Relaxed structures: P-62m SrAs(10-10) on Amm2 BaTiO3(100)

2 cells of SrAs(10-10) on 6 of BaTiO3(100), with [1-210] along [011]; the film is strained by −2.8% and −3.6% in the plane and +2.4% along its normal. The learned potential PET-MAD placed the film on the substrate, for up to three pairs of terminations. DFT then relaxed up to 6 Å on each side of the interface, with the rest of the substrate held and the rest of the film rigid, and the same atoms of each slab alone.

The interface (48 As, 30 Ba, 90 O, 48 Sr and 30 Ti atoms), relaxed in r2SCAN+rVV10:
246
Lattice="8.0268 0 0 0.0317 12.0401 0 0 0 60.48" pbc="T T F"
O 2.067 2.065 6.597
O 6.081 2.065 6.597
Ba 0.015 4.011 6.645
Ba 4.028 4.011 6.645
O 2.078 6.078 6.597
O 6.091 6.078 6.597
Ba 0.026 8.024 6.645
Ba 4.039 8.024 6.645
O 2.089 10.091 6.597
O 6.102 10.091 6.597
Ba 0.036 12.038 6.645
Ba 4.05 12.038 6.645
O 2.048 0.068 8.504
O 6.061 0.068 8.504
O 0.071 2.046 8.504
Ti 1.984 1.973 8.489
O 4.084 2.046 8.504
Ti 5.997 1.973 8.489
O 2.058 4.082 8.504
O 6.072 4.082 8.504
Ti 1.995 5.987 8.489
Ti 6.008 5.987 8.489
O 0.082 6.06 8.504
O 4.095 6.06 8.504
O 2.069 8.095 8.504
O 6.082 8.095 8.504
Ti 2.005 10 8.489
Ti 6.019 10 8.489
O 0.092 10.073 8.504
O 4.105 10.073 8.504
Ba 0.006 0.003 10.541
Ba 4.019 0.003 10.541
O 2.067 2.062 10.532
O 6.08 2.062 10.532
Ba 0.017 4.017 10.541
Ba 4.03 4.017 10.541
O 2.077 6.075 10.532
O 6.09 6.075 10.532
Ba 0.027 8.03 10.541
Ba 4.041 8.03 10.541
O 2.088 10.089 10.532
O 6.101 10.089 10.532
O 2.055 0.081 12.502
O 6.069 0.081 12.502
Ti 1.97 1.965 12.502
Ti 5.984 1.965 12.502
O 0.087 2.055 12.502
O 4.1 2.055 12.502
O 2.066 4.095 12.502
O 6.08 4.095 12.502
Ti 1.981 5.979 12.502
Ti 5.994 5.979 12.502
O 0.097 6.069 12.502
O 4.111 6.069 12.502
O 2.077 8.108 12.502
O 6.09 8.108 12.502
Ti 1.992 9.992 12.502
Ti 6.005 9.992 12.502
O 0.108 10.082 12.502
O 4.121 10.082 12.502
Ba 0.005 0.005 14.488
Ba 4.019 0.005 14.488
O 2.067 2.062 14.488
O 6.08 2.062 14.488
Ba 0.016 4.019 14.488
Ba 4.029 4.019 14.488
O 2.078 6.075 14.488
O 6.091 6.075 14.488
Ba 0.026 8.032 14.488
Ba 4.04 8.032 14.488
O 2.088 10.088 14.488
O 6.102 10.088 14.488
O 2.055 0.081 16.474
O 6.069 0.081 16.474
Ti 1.97 1.965 16.474
Ti 5.984 1.965 16.474
O 0.087 2.055 16.474
O 4.1 2.055 16.474
O 2.066 4.095 16.474
O 6.08 4.095 16.474
Ti 1.981 5.979 16.474
Ti 5.994 5.979 16.474
O 0.097 6.069 16.474
O 4.111 6.069 16.474
O 2.077 8.108 16.474
O 6.09 8.108 16.474
Ti 1.992 9.992 16.474
Ti 6.005 9.992 16.474
O 0.108 10.082 16.474
O 4.121 10.082 16.474
Ba 0.005 0.005 18.46
Ba 4.019 0.005 18.46
O 2.067 2.062 18.46
O 6.08 2.062 18.46
Ba 0.016 4.019 18.46
Ba 4.029 4.019 18.46
O 2.078 6.075 18.46
O 6.091 6.075 18.46
Ba 0.026 8.032 18.46
Ba 4.04 8.032 18.46
O 2.088 10.088 18.46
O 6.102 10.088 18.46
O 2.062 0.108 20.429
Ti 1.956 1.969 20.386
Ti 5.983 2.013 20.417
O 4.086 6.055 20.439
Ti 1.984 9.979 20.374
O 0.123 10.09 20.444
O 4.127 10.087 20.436
O 6.088 0.142 20.479
O 0.103 2.068 20.464
O 4.122 2.076 20.476
O 2.08 4.08 20.486
O 6.088 4.058 20.454
Ti 1.99 5.96 20.461
Ti 5.975 5.976 20.508
O 0.118 6.058 20.459
O 2.082 8.13 20.454
O 6.093 8.105 20.458
Ti 6.007 9.971 20.475
Ba 4.072 0.018 22.398
O 2.088 2.015 22.431
O 6.005 6.026 22.375
O 2.11 10.148 22.38
O 6.105 10.111 22.4
Ba 7.989 0.024 22.481
Ba 4.084 4.045 22.524
Ba 0.012 4.074 22.485
O 2.074 6.085 22.453
Ba 0.031 8 22.476
Ba 4.072 8.037 22.465
O 6.097 2.123 22.624
Ti 2.011 1.977 24.236
Ti 2.011 10.07 24.183
O 6.115 8.149 24.285
O 2.105 8.174 24.418
O 0.216 10.061 24.416
O 2.097 0.067 24.53
O 4.073 1.862 24.522
O 0.201 2.174 24.491
O 2.134 4.034 24.453
O 7.782 5.857 24.453
Ti 2.23 6.027 24.459
Ti 5.965 10.093 24.498
O 4.09 10.169 24.484
O 6.096 11.99 24.497
Ti 5.944 1.809 24.557
O 4.091 6.062 24.605
Ti 6.104 6.409 24.759
O 1.704 6.155 26.166
As 5.528 3.809 26.395
Sr 0.537 4.005 26.373
Sr 3.84 11.959 26.44
Sr 0.934 8.425 26.731
As 6.445 1.689 27.108
As 6.239 9.903 27.055
As 6.195 7.401 27.194
Sr 3.696 5.869 27.27
As 2.138 10.525 29.115
As 2.189 0.978 29.249
Sr 7.409 11.826 29.309
Sr 4.603 2.751 29.354
As 2.024 4.536 29.404
Sr 4.628 8.87 29.438
As 2.09 7.066 29.533
Sr 7.319 5.829 29.572
Sr 0.874 2.801 31.663
Sr 0.889 8.822 31.663
As 6.117 1.526 31.816
As 6.089 4.059 31.813
As 6.133 7.546 31.816
As 6.104 10.079 31.813
Sr 3.496 5.808 31.951
Sr 3.511 11.828 31.951
Sr 7.51 5.81 34.117
Sr 7.526 11.83 34.117
As 2.104 1.526 34.25
As 2.076 4.058 34.253
As 2.12 7.546 34.25
As 2.092 10.078 34.253
Sr 4.887 2.8 34.402
Sr 4.903 8.82 34.402
As 6.106 1.021 36.696
Sr 0.634 2.783 36.696
As 6.134 4.568 36.696
Sr 3.256 5.799 36.698
As 6.122 7.041 36.696
Sr 0.649 8.803 36.696
As 6.15 10.588 36.696
Sr 3.271 11.819 36.698
Sr 4.887 2.801 38.99
Sr 4.903 8.822 38.99
As 2.103 1.526 39.143
As 2.075 4.059 39.139
As 2.119 7.546 39.143
As 2.091 10.079 39.139
Sr 7.509 5.808 39.278
Sr 7.525 11.828 39.278
Sr 3.496 5.81 41.444
Sr 3.512 11.83 41.444
As 6.118 1.526 41.577
As 6.089 4.058 41.58
As 6.134 7.546 41.577
As 6.105 10.078 41.58
Sr 0.874 2.8 41.728
Sr 0.89 8.82 41.728
As 2.092 1.021 44.023
Sr 4.647 2.783 44.023
As 2.121 4.568 44.023
Sr 7.269 5.799 44.025
As 2.108 7.041 44.023
Sr 4.663 8.803 44.023
As 2.137 10.588 44.023
Sr 7.285 11.819 44.025
Sr 0.874 2.801 46.316
Sr 0.889 8.822 46.316
As 6.117 1.526 46.47
As 6.089 4.059 46.466
As 6.133 7.546 46.47
As 6.104 10.079 46.466
Sr 3.496 5.808 46.604
Sr 3.511 11.828 46.604
Sr 7.51 5.81 48.771
Sr 7.526 11.83 48.771
As 2.104 1.526 48.904
As 2.076 4.058 48.906
As 2.12 7.546 48.904
As 2.092 10.078 48.906
Sr 4.887 2.8 49.055
Sr 4.903 8.82 49.055
Sr 0.622 2.79 51.293
Sr 3.228 5.803 51.343
Sr 0.638 8.81 51.293
Sr 3.244 11.823 51.343
As 6.102 1.026 51.414
As 6.105 4.56 51.422
As 6.118 7.046 51.414
As 6.121 10.58 51.422
Sr 4.723 2.789 53.581
Sr 4.739 8.809 53.581
As 2.064 1.549 53.724
As 2.068 4.035 53.711
As 2.08 7.569 53.724
As 2.084 10.054 53.711
Sr 7.753 5.805 53.818
Sr 7.769 11.825 53.818

The strained slab of P-62m SrAs(10-10) alone (48 As and 48 Sr atoms), relaxed in r2SCAN+rVV10:
96
Lattice="8.0268 0 0 0.0317 12.0401 0 0 0 40.32" pbc="T T F"
Sr 3.709 5.871 6.715
Sr 3.725 11.891 6.715
As 6.046 1.597 6.754
As 6.05 4.115 6.757
As 6.062 7.617 6.754
As 6.066 10.136 6.757
Sr 0.653 2.858 6.976
Sr 0.669 8.879 6.976
As 2.052 1.095 9.118
As 2.06 4.626 9.115
As 2.068 7.115 9.118
As 2.076 10.646 9.115
Sr 4.624 2.856 9.188
Sr 7.192 5.868 9.155
Sr 4.64 8.876 9.188
Sr 7.208 11.888 9.155
Sr 0.836 2.867 11.464
Sr 0.851 8.887 11.464
As 6.079 1.592 11.617
As 6.051 4.125 11.614
As 6.095 7.612 11.617
As 6.066 10.145 11.614
Sr 3.458 5.874 11.752
Sr 3.474 11.894 11.752
Sr 7.472 5.876 13.918
Sr 7.487 11.896 13.918
As 2.066 1.591 14.051
As 2.038 4.123 14.054
As 2.082 7.612 14.051
As 2.054 10.144 14.054
Sr 4.849 2.866 14.203
Sr 4.865 8.886 14.203
As 6.068 1.086 16.497
Sr 0.596 2.849 16.497
As 6.096 4.634 16.497
Sr 3.217 5.865 16.499
As 6.084 7.107 16.497
Sr 0.611 8.869 16.497
As 6.112 10.654 16.497
Sr 3.233 11.885 16.499
Sr 4.849 2.867 18.791
Sr 4.865 8.887 18.791
As 2.065 1.592 18.944
As 2.037 4.125 18.94
As 2.081 7.612 18.944
As 2.053 10.145 18.94
Sr 7.471 5.874 19.079
Sr 7.487 11.894 19.079
Sr 3.458 5.876 21.245
Sr 3.474 11.896 21.245
As 6.08 1.591 21.378
As 6.051 4.123 21.381
As 6.096 7.612 21.378
As 6.067 10.144 21.381
Sr 0.836 2.866 21.529
Sr 0.852 8.886 21.529
As 2.054 1.086 23.824
Sr 4.609 2.849 23.824
As 2.083 4.634 23.824
Sr 7.231 5.865 23.826
As 2.07 7.107 23.824
Sr 4.625 8.869 23.824
As 2.099 10.654 23.824
Sr 7.247 11.885 23.826
Sr 0.836 2.867 26.117
Sr 0.851 8.887 26.117
As 6.079 1.592 26.271
As 6.051 4.125 26.267
As 6.095 7.612 26.271
As 6.066 10.145 26.267
Sr 3.458 5.874 26.405
Sr 3.474 11.894 26.405
Sr 7.472 5.876 28.572
Sr 7.487 11.896 28.572
As 2.066 1.591 28.705
As 2.038 4.123 28.707
As 2.082 7.612 28.705
As 2.054 10.144 28.707
Sr 4.849 2.866 28.856
Sr 4.865 8.886 28.856
Sr 0.584 2.856 31.094
Sr 3.19 5.868 31.145
Sr 0.6 8.876 31.094
Sr 3.206 11.888 31.145
As 6.064 1.092 31.215
As 6.067 4.626 31.223
As 6.08 7.112 31.215
As 6.083 10.646 31.223
Sr 4.685 2.855 33.383
Sr 4.701 8.875 33.383
As 2.026 1.615 33.525
As 2.03 4.1 33.512
As 2.042 7.635 33.525
As 2.046 10.12 33.512
Sr 7.715 5.871 33.619
Sr 7.731 11.891 33.619

The interface (48 As, 30 Ba, 90 O, 48 Sr and 30 Ti atoms), relaxed in r2SCAN+rVV10:
246
Lattice="8.0268 0 0 0.0317 12.0401 0 0 0 61.44" pbc="T T F"
O 2.101 0.146 6.899
O 6.114 0.146 6.899
O 0.157 2.097 6.897
O 4.17 2.097 6.897
O 2.112 4.159 6.899
O 6.125 4.159 6.899
O 0.167 6.111 6.897
O 4.181 6.111 6.897
O 2.122 8.173 6.899
O 6.136 8.173 6.899
O 0.178 10.124 6.897
O 4.191 10.124 6.897
Ti 1.956 1.95 7.018
Ti 5.97 1.95 7.018
Ti 1.967 5.963 7.018
Ti 5.98 5.963 7.018
Ti 1.977 9.977 7.018
Ti 5.991 9.977 7.018
Ba 0.008 0.006 8.815
Ba 4.022 0.006 8.815
Ba 0.019 4.019 8.815
Ba 4.032 4.019 8.815
Ba 0.029 8.033 8.815
Ba 4.043 8.033 8.815
O 2.075 2.068 8.897
O 6.088 2.068 8.897
O 2.085 6.081 8.897
O 6.099 6.081 8.897
O 2.096 10.095 8.897
O 6.109 10.095 8.897
O 2.066 0.1 10.884
O 6.08 0.1 10.884
Ti 1.951 1.947 10.9
Ti 5.965 1.947 10.9
O 0.108 2.064 10.883
O 4.121 2.064 10.883
O 2.077 4.114 10.884
O 6.09 4.114 10.884
Ti 1.962 5.961 10.9
Ti 5.975 5.961 10.9
O 0.118 6.078 10.883
O 4.132 6.078 10.883
O 2.088 8.127 10.884
O 6.101 8.127 10.884
Ti 1.972 9.974 10.9
Ti 5.986 9.974 10.9
O 0.129 10.091 10.883
O 4.142 10.091 10.883
Ba 0.005 0.005 12.865
Ba 4.019 0.005 12.865
O 2.067 2.062 12.865
O 6.08 2.062 12.865
Ba 0.016 4.019 12.865
Ba 4.029 4.019 12.865
O 2.078 6.075 12.865
O 6.091 6.075 12.865
Ba 0.026 8.032 12.865
Ba 4.04 8.032 12.865
O 2.088 10.088 12.865
O 6.102 10.088 12.865
O 2.055 0.081 14.85
O 6.069 0.081 14.85
Ti 1.97 1.965 14.85
Ti 5.984 1.965 14.85
O 0.087 2.055 14.85
O 4.1 2.055 14.85
O 2.066 4.095 14.85
O 6.08 4.095 14.85
Ti 1.981 5.979 14.85
Ti 5.994 5.979 14.85
O 0.097 6.069 14.85
O 4.111 6.069 14.85
O 2.077 8.108 14.85
O 6.09 8.108 14.85
Ti 1.992 9.992 14.85
Ti 6.005 9.992 14.85
O 0.108 10.082 14.85
O 4.121 10.082 14.85
Ba 0.005 0.005 16.836
Ba 4.019 0.005 16.836
O 2.067 2.062 16.836
O 6.08 2.062 16.836
Ba 0.016 4.019 16.836
Ba 4.029 4.019 16.836
O 2.078 6.075 16.836
O 6.091 6.075 16.836
Ba 0.026 8.032 16.836
Ba 4.04 8.032 16.836
O 2.088 10.088 16.836
O 6.102 10.088 16.836
O 2.055 0.081 18.822
O 6.069 0.081 18.822
Ti 1.97 1.965 18.822
Ti 5.984 1.965 18.822
O 0.087 2.055 18.822
O 4.1 2.055 18.822
O 2.066 4.095 18.822
O 6.08 4.095 18.822
Ti 1.981 5.979 18.822
Ti 5.994 5.979 18.822
O 0.097 6.069 18.822
O 4.111 6.069 18.822
O 2.077 8.108 18.822
O 6.09 8.108 18.822
Ti 1.992 9.992 18.822
Ti 6.005 9.992 18.822
O 0.108 10.082 18.822
O 4.121 10.082 18.822
Ba 0.006 0.009 20.777
Ba 4.025 0.007 20.801
O 6.06 2.041 20.825
O 2.083 2.07 20.776
Ba 0.012 4.015 20.771
Ba 4.035 4.015 20.791
O 2.09 6.071 20.816
O 6.077 6.077 20.774
Ba 0.027 8.042 20.77
Ba 4.043 8.042 20.791
O 2.104 10.08 20.777
O 6.082 10.099 20.823
O 0.103 6.06 22.744
O 2.045 0.056 22.77
O 0.066 2.041 22.759
Ti 1.99 1.962 22.831
Ti 5.995 2.006 22.845
O 2.056 4.096 22.809
O 6.07 4.067 22.79
Ti 2.002 6.004 22.788
Ti 5.985 5.994 22.837
O 2.066 8.08 22.814
O 6.081 8.101 22.786
Ti 2.014 10.034 22.836
Ti 6.022 9.99 22.84
O 0.082 10.078 22.761
O 6.072 0.073 22.895
O 4.104 2.042 22.86
O 4.067 6.059 22.857
O 4.126 10.076 22.864
Ba 8.024 0.012 24.6
Ba 0.052 4.053 24.565
Ba 0.062 8.016 24.567
O 1.967 2.03 24.682
O 6.185 6.083 24.651
Ba 4.002 8.035 24.747
O 1.987 10.12 24.684
Ba 4.043 0.006 24.812
O 6.2 2.147 24.838
Ba 3.98 4.015 24.75
O 6.226 9.98 24.845
O 1.93 6.057 24.866
Sr 6.428 2.82 27.466
Sr 1.585 6.044 27.532
Sr 6.443 9.271 27.457
As 3.998 1.286 27.894
As 4.235 4.794 27.9
As 4.23 7.309 27.904
As 4.026 10.808 27.908
Sr 1.387 0.024 28.063
As 0.136 4.301 29.911
As 0.141 7.787 29.918
As 0.032 1.826 30.082
As 0.053 10.263 30.076
Sr 5.552 0.03 30.21
Sr 2.95 3.088 30.169
Sr 5.67 6.049 30.208
Sr 2.96 9.005 30.174
Sr 1.291 0.016 32.417
Sr 1.307 6.036 32.417
As 4.074 1.292 32.571
As 4.119 4.779 32.567
As 4.09 7.312 32.571
As 4.134 10.799 32.567
Sr 6.712 3.029 32.706
Sr 6.727 9.05 32.706
Sr 2.698 3.028 34.872
Sr 2.713 9.048 34.872
As 0.06 1.292 35.005
As 0.104 4.78 35.008
As 0.076 7.312 35.005
As 0.12 10.8 35.008
Sr 5.304 0.018 35.157
Sr 5.32 6.038 35.157
Sr 1.531 0.034 37.451
As 4.086 1.797 37.451
Sr 6.952 3.038 37.453
As 4.073 4.27 37.451
Sr 1.547 6.054 37.451
As 4.101 7.817 37.451
Sr 6.967 9.058 37.453
As 4.088 10.29 37.451
Sr 5.304 0.016 39.744
Sr 5.32 6.036 39.744
As 0.061 1.292 39.898
As 0.105 4.779 39.894
As 0.077 7.312 39.898
As 0.121 10.799 39.894
Sr 2.698 3.029 40.032
Sr 2.714 9.05 40.032
Sr 6.711 3.028 42.199
Sr 6.727 9.048 42.199
As 4.074 1.292 42.332
As 4.118 4.78 42.334
As 4.089 7.312 42.332
As 4.134 10.8 42.334
Sr 1.291 0.018 42.483
Sr 1.307 6.038 42.483
Sr 5.544 0.034 44.778
As 0.072 1.797 44.778
Sr 2.938 3.038 44.779
As 0.059 4.27 44.777
Sr 5.56 6.054 44.778
As 0.088 7.817 44.778
Sr 2.954 9.058 44.779
As 0.075 10.29 44.777
Sr 1.291 0.016 47.071
Sr 1.307 6.036 47.071
As 4.074 1.292 47.225
As 4.119 4.779 47.221
As 4.09 7.312 47.225
As 4.134 10.799 47.221
Sr 6.712 3.029 47.359
Sr 6.727 9.05 47.359
Sr 2.698 3.028 49.526
Sr 2.713 9.048 49.526
As 0.06 1.292 49.659
As 0.104 4.78 49.661
As 0.076 7.312 49.659
As 0.12 10.8 49.661
Sr 5.304 0.018 49.81
Sr 5.32 6.038 49.81
Sr 1.543 0.028 52.048
Sr 1.558 6.048 52.048
Sr 6.979 3.035 52.098
Sr 6.995 9.055 52.098
As 4.089 1.792 52.169
As 4.102 4.277 52.177
As 4.105 7.811 52.169
As 4.118 10.297 52.177
Sr 5.468 0.029 54.336
Sr 5.484 6.049 54.336
As 0.1 1.269 54.479
As 0.113 4.803 54.466
As 0.116 7.289 54.479
As 0.128 10.823 54.466
Sr 2.454 3.033 54.573
Sr 2.47 9.053 54.573
